Relaxed surfaces of Ca3Ga2Te2O12 (P1)

Miller indices refer to the conventional cell with roughly a = 5.3 Å, b = 5.5 Å, c = 7.6 Å, alpha = 90.0°, beta = 90.0°, gamma = 90.0°. A slab's termination, or an adsorbate's site, needn't be the most stable one. Unless it was free, the lattice is the bulk crystal's, which may come from another functional.

A (001) slab (12 Ca, 8 Ga, 48 O and 8 Te atoms), relaxed in r2SCAN with the first 30 atoms held:
76
Lattice="7.5892 0 0 0.087 7.6176 0 0 0 30.3054" pbc="T T F"
O 1.877 3.585 12.816
O 5.715 7.394 12.816
O 7.288 1.961 12.907
O 3.537 5.77 12.907
Te 3.764 0.037 13.271
Ga 3.757 3.804 13.307
Te 7.602 3.846 13.271
Ga 7.595 7.613 13.307
O 1.887 0.296 13.487
O 4.211 1.899 13.452
O 5.725 4.105 13.487
O 0.46 5.708 13.452
O 0.234 3.469 15.104
O 4.072 7.278 15.104
O 7.124 0.259 15.172
Ca 5.8 2.166 15.153
O 3.373 4.068 15.172
Ca 2.049 5.975 15.153
O 1.8 0.303 16.767
O 4.16 1.951 16.827
O 5.638 4.112 16.767
O 0.408 5.759 16.827
Ga 3.745 0.049 16.97
Te 7.511 0.014 17.006
Te 3.76 3.823 17.006
Ga 7.584 3.858 16.97
O 7.248 1.914 17.347
O 3.497 5.723 17.347
O 1.909 3.589 17.458
O 5.747 7.397 17.458
O 7.569 7.529 7.421
O 3.314 4.161 7.483
Ca 1.985 5.994 7.576
O 1.936 0.238 9.047
O 4.202 1.909 9.168
Te 3.802 3.776 9.216
O 5.694 4.199 9.16
O 0.454 5.629 9.206
Te 7.617 7.607 9.239
Ga 3.764 0.089 9.527
Ga 7.522 3.796 9.491
O 3.535 5.765 9.618
O 7.363 1.895 9.684
O 5.754 7.377 9.738
O 1.909 3.543 9.758
O 4.103 3.654 11.213
Ca 1.83 5.529 11.248
O 0.406 7.42 11.171
Ca 1.661 1.797 11.289
Ca 5.569 1.812 11.262
Ca 5.481 5.585 11.266
O 3.515 0.405 11.39
O 7.328 4.161 11.386
O 4.118 3.661 18.894
O 0.397 7.424 18.891
Ca 1.661 1.829 19.035
Ca 5.517 1.767 18.992
Ca 1.773 5.549 19.002
Ca 5.502 5.657 19.02
O 3.5 0.36 19.064
O 7.31 4.145 19.101
O 5.72 7.47 20.521
O 7.207 1.918 20.638
O 1.842 3.622 20.572
O 3.536 5.787 20.584
Ga 3.726 3.864 20.764
Ga 7.644 7.562 20.762
Te 3.679 0.053 21.038
O 4.083 2.015 21.043
O 1.801 0.43 21.112
Te 7.541 3.882 21.072
O 0.354 5.75 21.147
O 5.59 4.115 21.205
Ca 5.701 1.976 22.616
O 4.194 0.083 22.796
O 7.555 3.382 22.835

A (101) slab (9 Ca, 6 Ga, 36 O and 6 Te atoms), relaxed in r2SCAN with the first 21 atoms held:
57
Lattice="5.4072 0 0 0.0157 9.3444 0 0 0 28.0457" pbc="T T F"
Ga 2.698 4.671 11.791
Ga 5.331 0.128 11.882
O 5.243 1.918 12.581
O 2.755 6.571 12.616
O 1.09 4.322 12.943
O 1.548 8.945 12.945
Ca 5.185 6.281 12.957
O 3.867 4.185 13.331
O 4.327 8.63 13.333
Te 5.346 3.16 14.002
Te 2.698 7.903 14.053
O 1.476 2.322 14.778
O 1.147 6.962 14.757
O 3.837 6.668 15.016
Ca 0.22 0.141 15.072
Ca 2.421 4.8 15.087
O 4.311 2.088 15.216
O 0.062 4.509 15.411
O 2.589 9.158 15.454
Ga 2.677 1.596 16.163
Ga 5.326 6.397 16.255
O 5.13 5.19 8.031
Ga 0.139 3.513 8.074
O 2.762 0.436 8.245
O 1.751 2.954 8.531
Ca 5.093 9.218 8.554
O 1.1 7.46 8.726
O 4.471 2.355 8.93
O 3.891 7.286 9.021
Te 2.717 1.647 9.62
Te 5.342 6.332 9.62
O 1.099 0.835 10.345
O 1.413 5.309 10.417
Ca 2.423 7.905 10.538
O 3.85 0.449 10.66
Ca 0.257 3.221 10.846
O 4.328 5.151 10.86
O 2.663 2.892 11.059
O 0.103 7.607 11.175
O 2.763 3.545 16.997
O 5.389 8.194 16.97
O 1.133 1.291 17.356
Ca 5.205 3.145 17.388
O 0.904 5.544 17.674
O 3.589 6.109 17.655
O 3.888 1.031 17.765
Te 0.047 0.053 18.439
Te 2.5 4.703 18.496
Ga 2.962 7.496 18.801
O 1.791 8.786 19.104
O 3.987 3.931 19.327
O 1.274 3.635 19.388
Ca 2.498 1.67 19.527
O 4.58 7.993 19.501
Ca 5.346 5.714 19.791
O 0.072 1.217 19.869
O 2.319 6.081 19.882
